Relaxed crystal structures

BaS2 (C2/c), relaxed in PBE:
{"group": "C2/c", "cell": {"a": 9.312, "b": 4.809, "c": 9.085, "beta": 117.89}, "sites": [["Ba", "4e", 0, 0.1396, 0.25], ["S", "8f", 0.1608, 0.3566, 0.0207]]}

BaS (Fm-3m), relaxed in PBE:
{"group": "Fm-3m", "cell": {"a": 6.429}, "sites": [["Ba", "4a", 0, 0, 0], ["S", "4b", 0.5, 0.5, 0.5]]}

Ba2SiS4 (P21/m), relaxed in PBE:
{"group": "P2_1/m", "cell": {"a": 6.749, "b": 6.791, "c": 8.949, "beta": 108.14}, "sites": [["Ba", "2e", 0.7126, 0.25, 0.0406], ["Ba", "2e", 0.7842, 0.25, 0.5712], ["Si", "2e", 0.2944, 0.25, 0.2128], ["S", "2e", 0.1484, 0.25, 0.963], ["S", "2e", 0.0867, 0.25, 0.3522], ["S", "4f", 0.4965, 0.001, 0.2723]]}

BaGeOS2 (P212121), relaxed in PBE:
{"group": "P2_12_12_1", "cell": {"a": 5.209, "b": 7.032, "c": 14.485}, "sites": [["Ba", "4a", 0.2393, 0.8739, 0.135], ["Ge", "4a", 0.815, 0.3044, 0.0673], ["O", "4a", 0.1496, 0.2444, 0.0411], ["S", "4a", 0.7329, 0.1136, 0.1831], ["S", "4a", 0.765, 0.6104, 0.089]]}

BaSiOS2 (P212121), relaxed in PBE:
{"group": "P2_12_12_1", "cell": {"a": 4.849, "b": 8.36, "c": 12.209}, "sites": [["Ba", "4a", 0.8779, 0.917, 0.1469], ["Si", "4a", 0.737, 0.3303, 0.061], ["O", "4a", 0.9759, 0.1941, 0.0268], ["S", "4a", 0.623, 0.2585, 0.2197], ["S", "4a", 0.8788, 0.5642, 0.035]]}

BaCS3 (Pnma), relaxed in PBE:
{"group": "Pnma", "cell": {"a": 7.831, "b": 6.412, "c": 10.363}, "sites": [["Ba", "4c", 0.7496, 0.25, 0.4259], ["C", "4c", 0.8953, 0.25, 0.7661], ["S", "4c", 0.8686, 0.25, 0.9313], ["S", "8d", 0.8987, 0.4828, 0.6833]]}

Ba3SiS5 (I4/mcm), relaxed in PBE:
{"group": "I4/mcm", "cell": {"a": 8.53, "c": 13.52}, "sites": [["Ba", "4a", 0, 0, 0.25], ["Ba", "8h", 0.6666, 0.1666, 0], ["Si", "4b", 0, 0.5, 0.25], ["S", "4c", 0, 0, 0], ["S", "16l", 0.1398, 0.6398, 0.1542]]}

BaSiOS2 (I-42m), relaxed in PBE:
{"group": "I-42m", "cell": {"a": 12.027, "c": 7.154}, "sites": [["Ba", "8i", 0.1879, 0.1879, 0.4124], ["Si", "8f", 0.185, 0, 0], ["O", "8i", 0.103, 0.103, 0.0802], ["S", "16j", 0.2759, 0.9501, 0.2346]]}

Ba2SiOS3 (P21/m), relaxed in PBE:
{"group": "P2_1/m", "cell": {"a": 6.226, "b": 6.959, "c": 8.482, "beta": 105.92}, "sites": [["Ba", "2e", 0.7031, 0.25, 0.0411], ["Ba", "2e", 0.8294, 0.25, 0.5621], ["Si", "2e", 0.2631, 0.25, 0.2271], ["S", "2e", 0.1549, 0.25, 0.959], ["O", "2e", 0.0592, 0.25, 0.3139], ["S", "4f", 0.4819, 0.0056, 0.286]]}

BaHfS3 (Pnma), relaxed in PBE:
{"group": "Pnma", "cell": {"a": 7.101, "b": 9.981, "c": 7.015}, "sites": [["Ba", "4c", 0.0471, 0.25, 0.0099], ["Hf", "4b", 0, 0, 0.5], ["S", "4c", 0.9947, 0.25, 0.5626], ["S", "8d", 0.2124, 0.9673, 0.7875]]}
